Relaxed structures from a DFT study of these cases:
- O in place of one Si atom in the top plane of the Si-terminated IrSi(011) surface; axes b < a < c
- O in place of one Si atom 1.5 Å below the Si-terminated IrSi(011) surface; axes b < a < c
- O in place of one Si atom 2.7 Å below the Si-terminated IrSi(011) surface; axes b < a < c
- O in place of one Si atom 4.5 Å below the Si-terminated IrSi(011) surface; axes b < a < c

They can include metastable forms, forms that only their symmetry keeps from distorting, and reference structures, such as a clean host or a free molecule. Many lattices were held, and may come from another functional. Learned potentials proposed many of the starting structures, and made any amorphous part.

A slab (32 Ir, 1 O and 31 Si atoms), relaxed in rev-vdW-DF2 with the first 20 atoms held:
64
Lattice="9.0045 0 0 -2.1388 8.7468 0 0 0 24.1" pbc="T T F"
Si 1.628 0.965 5.5
Si 7.384 2.563 5.5
Si 5.061 5.339 5.5
Si 1.812 6.936 5.5
Ir 3.87 0.513 6.288
Ir 8.356 0.492 6.288
Ir 2.784 4.865 6.288
Ir 7.303 4.887 6.288
Ir 0.675 2.987 6.55
Ir 5.194 3.008 6.55
Ir -0.377 7.381 6.55
Ir 4.108 7.36 6.55
Si 6.166 0.937 7.338
Si 2.918 2.535 7.338
Si 0.594 5.311 7.338
Si 6.351 6.908 7.338
Si 2.835 0.018 8.418
Si 8.591 1.615 8.418
Si 6.268 4.391 8.418
Si 3.02 5.989 8.418
Ir -0.479 3.939 9.249
Ir 2.973 8.305 9.236
Ir 4.001 3.909 9.256
Ir -1.571 8.271 9.265
Ir 6.423 2.077 9.445
Ir 1.885 2.016 9.458
Ir 0.85 6.439 9.472
Ir 5.327 6.396 9.497
Si 4.167 1.605 10.172
Si 1.782 4.337 10.232
Si -1.426 5.961 10.234
Si 5.22 8.728 10.224
Si 0.679 0.765 11.337
Si 4.135 5.164 11.322
Si 1.803 7.904 11.311
Si 7.41 3.52 11.367
Ir 0.667 3.087 12.082
Ir 5.1 3.062 12.06
Ir -0.496 7.426 12.064
Ir 4.035 7.477 12.116
Ir 2.963 1.189 12.18
Ir 7.495 1.239 12.226
Ir 6.427 5.547 12.334
Ir 1.919 5.631 12.281
Si 2.888 3.506 12.99
Si 5.216 0.785 13.1
Si -0.314 5.016 13.143
Si 6.321 7.931 13.074
Si 5.252 4.285 14.198
Si -0.242 8.623 14.181
Si 2.908 6.943 14.269
Ir 1.83 2.158 14.687
Ir 0.571 6.543 14.783
Ir 5.24 6.66 14.833
Ir 6.249 2.168 14.895
Ir 3.091 4.636 14.993
Ir 7.395 4.755 15.077
Ir 4.156 0.277 15.164
Ir 8.7 0.353 15.151
Si -0.31 2.726 15.455
Si 4.257 8.603 15.737
Si 3.964 2.595 15.762
Si -1.488 7.046 15.848
O -0.528 3.884 16.609

A slab (32 Ir, 1 O and 31 Si atoms), relaxed in rev-vdW-DF2 with the first 20 atoms held:
64
Lattice="9.0045 0 0 -2.1388 8.7468 0 0 0 24.1" pbc="T T F"
Si 1.628 0.965 5.5
Si 7.384 2.563 5.5
Si 5.061 5.339 5.5
Si 1.812 6.936 5.5
Ir 3.87 0.513 6.288
Ir 8.356 0.492 6.288
Ir 2.784 4.865 6.288
Ir 7.303 4.887 6.288
Ir 0.675 2.987 6.55
Ir 5.194 3.008 6.55
Ir -0.377 7.381 6.55
Ir 4.108 7.36 6.55
Si 6.166 0.937 7.338
Si 2.918 2.535 7.338
Si 0.594 5.311 7.338
Si 6.351 6.908 7.338
Si 2.835 0.018 8.418
Si 8.591 1.615 8.418
Si 6.268 4.391 8.418
Si 3.02 5.989 8.418
Ir -0.477 3.936 9.243
Ir 2.965 8.304 9.247
Ir 3.996 3.907 9.253
Ir -1.57 8.271 9.261
Ir 1.878 2.024 9.425
Ir 6.407 2.073 9.447
Ir 0.853 6.441 9.466
Ir 5.323 6.396 9.493
Si 4.125 1.588 10.217
Si 1.783 4.336 10.221
Si -1.416 5.963 10.224
Si 5.222 8.733 10.214
Si 0.734 0.746 11.332
Si 4.125 5.167 11.325
Si 1.814 7.917 11.331
Si 7.403 3.523 11.356
Ir 0.676 3.078 12.039
Ir 5.085 3.065 12.029
Ir -0.472 7.399 12.072
Ir 4.049 7.479 12.13
Ir 7.522 1.247 12.209
Ir 2.994 1.169 12.328
Ir 6.415 5.544 12.282
Ir 1.922 5.616 12.284
Si 2.871 3.488 13.041
Si 6.341 7.911 13.045
Si 5.308 0.844 13.137
Si -0.3 4.97 13.163
Si 5.275 4.217 14.198
Si 2.877 6.93 14.249
Si -0.251 8.662 14.187
Ir 1.769 2.2 14.782
Ir 0.553 6.554 14.77
Ir 5.206 6.648 14.795
Ir 8.689 0.39 15.044
Ir 3.106 4.623 15.036
Ir 4.153 0.293 15.111
Ir 6.268 2.149 15.124
Ir 7.392 4.77 15.058
Si -0.45 2.875 15.65
Si 4.02 2.617 15.8
Si -1.547 7.037 15.811
Si 4.24 8.564 15.759
O 0.846 2.788 16.648

A slab (32 Ir, 1 O and 31 Si atoms), relaxed in rev-vdW-DF2 with the first 20 atoms held:
64
Lattice="9.0045 0 0 -2.1388 8.7468 0 0 0 24.1" pbc="T T F"
Si 1.628 0.965 5.5
Si 7.384 2.563 5.5
Si 5.061 5.339 5.5
Si 1.812 6.936 5.5
Ir 3.87 0.513 6.288
Ir 8.356 0.492 6.288
Ir 2.784 4.865 6.288
Ir 7.303 4.887 6.288
Ir 0.675 2.987 6.55
Ir 5.194 3.008 6.55
Ir -0.377 7.381 6.55
Ir 4.108 7.36 6.55
Si 6.166 0.937 7.338
Si 2.918 2.535 7.338
Si 0.594 5.311 7.338
Si 6.351 6.908 7.338
Si 2.835 0.018 8.418
Si 8.591 1.615 8.418
Si 6.268 4.391 8.418
Si 3.02 5.989 8.418
Ir 4.008 3.875 9.207
Ir -1.576 8.265 9.236
Ir -0.494 3.94 9.26
Ir 2.94 8.316 9.258
Ir 1.868 2.003 9.44
Ir 5.308 6.385 9.444
Ir 6.411 2.06 9.5
Ir 0.855 6.429 9.479
Si 1.809 4.297 10.168
Si 5.246 8.704 10.194
Si 4.122 1.612 10.252
Si -1.439 5.992 10.264
Si 7.345 3.486 11.341
Si 4.163 5.053 11.312
Si 0.709 0.671 11.387
Si 1.773 7.877 11.353
Ir 0.607 3.041 12.03
Ir 4.048 7.433 11.982
Ir -0.464 7.344 12.146
Ir 5.101 3.023 12.213
Ir 1.956 5.548 12.165
Ir 2.963 1.146 12.258
Ir 7.482 1.167 12.254
Ir 6.397 5.519 12.339
Si -0.299 5.057 13.033
Si 5.158 0.63 13.148
Si 2.864 3.468 13.181
Si 6.327 7.827 13.154
Si -0.405 2.545 14.206
Si 3.305 6.779 14.157
Si 5.498 4.197 14.36
Ir 1.01 6.319 14.637
Ir 6.309 1.97 14.824
Ir 1.867 2.12 14.996
Ir 8.775 0.307 15.096
Ir 7.761 4.701 15.139
Ir 5.455 6.507 15.125
Ir 4.275 0.011 15.332
Ir 3.309 4.569 15.273
Si -0.983 7.278 15.621
Si 4.147 2.385 15.732
Si 0.968 4.157 15.732
Si 4.421 8.513 15.84
O 0.547 7.659 16.31

A slab (32 Ir, 1 O and 31 Si atoms), relaxed in rev-vdW-DF2 with the first 20 atoms held:
64
Lattice="9.0045 0 0 -2.1388 8.7468 0 0 0 24.1" pbc="T T F"
Si 1.628 0.965 5.5
Si 7.384 2.563 5.5
Si 5.061 5.339 5.5
Si 1.812 6.936 5.5
Ir 3.87 0.513 6.288
Ir 8.356 0.492 6.288
Ir 2.784 4.865 6.288
Ir 7.303 4.887 6.288
Ir 0.675 2.987 6.55
Ir 5.194 3.008 6.55
Ir -0.377 7.381 6.55
Ir 4.108 7.36 6.55
Si 6.166 0.937 7.338
Si 2.918 2.535 7.338
Si 0.594 5.311 7.338
Si 6.351 6.908 7.338
Si 2.835 0.018 8.418
Si 8.591 1.615 8.418
Si 6.268 4.391 8.418
Si 3.02 5.989 8.418
Ir 4.002 3.888 9.223
Ir -1.579 8.277 9.242
Ir -0.485 3.931 9.258
Ir 2.956 8.306 9.266
Ir 5.305 6.394 9.444
Ir 1.875 2.008 9.462
Ir 6.42 2.053 9.501
Ir 0.848 6.433 9.466
Si 4.138 1.607 10.224
Si 1.795 4.313 10.175
Si -1.434 5.989 10.236
Si 5.24 8.709 10.225
Si 7.341 3.498 11.326
Si 4.125 5.095 11.305
Si 1.773 7.893 11.34
Si 0.697 0.699 11.373
Ir 4.036 7.435 12.049
Ir 5.075 3.038 12.142
Ir 0.587 3.056 12.077
Ir -0.476 7.355 12.109
Ir 2.929 1.166 12.213
Ir 1.905 5.567 12.184
Ir 7.494 1.163 12.326
Ir 6.372 5.529 12.263
Si -0.384 5.089 13.043
Si 5.144 0.689 13.087
Si 2.866 3.511 13.103
Si 6.393 7.842 13.125
Si -0.534 2.604 14.192
Si 3.043 6.837 14.172
Si 5.342 4.215 14.304
Ir 0.756 6.368 14.73
Ir 6.19 2.029 14.848
Ir 1.784 2.197 14.81
Ir 5.35 6.558 14.898
Ir 4.12 0.05 15.112
Ir 8.597 0.433 15.059
Ir 7.6 4.61 15.144
Ir 3.15 4.639 15.197
Si 4.023 2.444 15.689
Si 0.848 4.169 15.743
Si -1.317 7.024 15.659
Si 4.232 8.506 15.788
O -1.336 8.393 16.559

A slab (32 Ir, 1 O and 31 Si atoms), relaxed in rev-vdW-DF2 with the first 20 atoms held:
64
Lattice="9.0045 0 0 -2.1388 8.7468 0 0 0 24.1" pbc="T T F"
Si 1.628 0.965 5.5
Si 7.384 2.563 5.5
Si 5.061 5.339 5.5
Si 1.812 6.936 5.5
Ir 3.87 0.513 6.288
Ir 8.356 0.492 6.288
Ir 2.784 4.865 6.288
Ir 7.303 4.887 6.288
Ir 0.675 2.987 6.55
Ir 5.194 3.008 6.55
Ir -0.377 7.381 6.55
Ir 4.108 7.36 6.55
Si 6.166 0.937 7.338
Si 2.918 2.535 7.338
Si 0.594 5.311 7.338
Si 6.351 6.908 7.338
Si 2.835 0.018 8.418
Si 8.591 1.615 8.418
Si 6.268 4.391 8.418
Si 3.02 5.989 8.418
Ir -1.567 8.279 9.235
Ir 2.964 8.305 9.188
Ir -0.477 3.93 9.269
Ir 4.007 3.912 9.305
Ir 0.844 6.428 9.447
Ir 1.883 2.039 9.497
Ir 6.427 2.063 9.45
Ir 5.309 6.41 9.469
Si 4.17 1.577 10.145
Si -1.442 5.957 10.227
Si 1.821 4.389 10.325
Si 5.227 8.73 10.262
Si 0.741 0.736 11.311
Si 1.931 7.781 11.302
Si 7.453 3.465 11.366
Si 4.201 5.081 11.396
Ir -0.412 7.412 12.045
Ir 5.222 2.974 12.148
Ir 0.665 3.086 12.144
Ir 3.106 1.073 12.207
Ir 4.158 7.397 12.193
Ir 6.527 5.501 12.339
Ir 7.613 1.134 12.375
Ir 2.017 5.62 12.424
O 3.129 2.982 12.895
Si 5.326 0.65 13.175
Si -0.249 5.133 13.209
Si 6.442 7.807 13.158
Si -0.067 8.493 14.242
Si -0.368 2.517 14.3
Si 5.473 4.194 14.323
Si 3.128 6.863 14.36
Ir 2.027 2.187 14.531
Ir 6.386 2.008 14.958
Ir 5.458 6.51 15.032
Ir 0.86 6.392 15.071
Ir 4.273 0.187 15.233
Ir 8.886 0.268 15.164
Ir 7.743 4.538 15.278
Ir 3.244 4.647 15.251
Si 1.03 4.067 15.744
Si 4.184 2.564 15.755
Si 4.43 8.509 15.839
Si -1.318 6.928 15.86

A slab (32 Ir, 1 O and 31 Si atoms), relaxed in rev-vdW-DF2 with the first 20 atoms held:
64
Lattice="9.0045 0 0 -2.1388 8.7468 0 0 0 24.1" pbc="T T F"
Si 1.628 0.965 5.5
Si 7.384 2.563 5.5
Si 5.061 5.339 5.5
Si 1.812 6.936 5.5
Ir 3.87 0.513 6.288
Ir 8.356 0.492 6.288
Ir 2.784 4.865 6.288
Ir 7.303 4.887 6.288
Ir 0.675 2.987 6.55
Ir 5.194 3.008 6.55
Ir -0.377 7.381 6.55
Ir 4.108 7.36 6.55
Si 6.166 0.937 7.338
Si 2.918 2.535 7.338
Si 0.594 5.311 7.338
Si 6.351 6.908 7.338
Si 2.835 0.018 8.418
Si 8.591 1.615 8.418
Si 6.268 4.391 8.418
Si 3.02 5.989 8.418
Ir 2.967 8.306 9.24
Ir -0.467 3.916 9.251
Ir 3.989 3.943 9.296
Ir -1.57 8.292 9.262
Ir 6.399 2.084 9.401
Ir 5.326 6.416 9.437
Ir 1.902 2.024 9.51
Ir 0.841 6.419 9.471
Si 7.372 0.011 10.242
Si 4.176 1.619 10.213
Si -1.448 5.944 10.2
Si 1.786 4.335 10.269
Si 7.44 3.43 11.332
Si 1.803 7.868 11.305
Si 0.734 0.762 11.372
Si 4.207 5.092 11.391
Ir -0.493 7.391 12.028
Ir 5.278 2.887 12.13
Ir 0.597 3.095 12.124
Ir 4.042 7.407 12.054
Ir 3.069 1.097 12.245
Ir 6.466 5.465 12.282
Ir 1.818 5.644 12.279
Ir 7.554 1.11 12.378
O 3.493 4.074 12.638
Si 6.367 7.781 13.135
Si 5.279 0.675 13.162
Si -0.321 5.118 13.271
Si -0.06 8.338 14.23
Si -0.341 2.418 14.293
Si 5.663 4.11 14.308
Si 3.139 6.825 14.252
Ir 1.967 1.967 14.695
Ir 3.204 4.485 14.744
Ir 6.416 1.942 15.048
Ir 5.446 6.393 14.966
Ir 4.308 0.082 15.223
Ir 8.873 0.124 15.198
Ir 0.907 6.306 15.158
Ir 7.818 4.443 15.383
Si 4.139 2.482 15.562
Si 1.139 3.957 15.753
Si 4.44 8.405 15.817
Si -1.306 6.817 15.871

A slab (32 Ir, 1 O and 31 Si atoms), relaxed in rev-vdW-DF2 with the first 20 atoms held:
64
Lattice="9.0045 0 0 -2.1388 8.7468 0 0 0 24.1" pbc="T T F"
Si 1.628 0.965 5.5
Si 7.384 2.563 5.5
Si 5.061 5.339 5.5
Si 1.812 6.936 5.5
Ir 3.87 0.513 6.288
Ir 8.356 0.492 6.288
Ir 2.784 4.865 6.288
Ir 7.303 4.887 6.288
Ir 0.675 2.987 6.55
Ir 5.194 3.008 6.55
Ir -0.377 7.381 6.55
Ir 4.108 7.36 6.55
Si 6.166 0.937 7.338
Si 2.918 2.535 7.338
Si 0.594 5.311 7.338
Si 6.351 6.908 7.338
Si 2.835 0.018 8.418
Si 8.591 1.615 8.418
Si 6.268 4.391 8.418
Si 3.02 5.989 8.418
Ir -1.6 8.208 9.149
Ir -0.468 3.945 9.212
Ir 3.989 3.876 9.241
Ir 2.986 8.312 9.265
Ir 1.819 2.006 9.396
Ir 0.832 6.475 9.406
Ir 6.439 2.051 9.509
Ir 5.286 6.369 9.479
Si 4.102 1.573 10.237
Si 1.795 4.39 10.207
Si -1.414 5.981 10.196
Si 5.324 8.717 10.258
O 1.123 1.229 11.346
Si 7.427 3.487 11.318
Si 4.157 5.076 11.333
Si 1.872 7.836 11.332
Ir -0.378 7.292 12.027
Ir 5.11 3.016 12.094
Ir 0.652 3.05 12.123
Ir 4.091 7.393 12.145
Ir 6.446 5.495 12.237
Ir 7.503 1.183 12.326
Ir 1.999 5.472 12.345
Ir 3.065 1.093 12.367
Si 6.47 7.852 12.951
Si -0.314 5.122 13.143
Si 5.316 0.709 13.179
Si 2.975 3.447 13.203
Si -0.062 8.48 14.228
Si -0.318 2.494 14.283
Si 5.49 4.093 14.267
Si 3.075 6.802 14.301
Ir 5.424 6.453 14.801
Ir 8.825 0.209 15.018
Ir 1.997 2.066 15.002
Ir 0.83 6.337 15.02
Ir 6.422 1.969 15.052
Ir 4.303 0.116 15.232
Ir 7.711 4.511 15.22
Ir 3.288 4.556 15.26
Si -1.382 6.888 15.738
Si 4.248 2.471 15.838
Si 0.977 4.071 15.819
Si 4.435 8.404 15.78
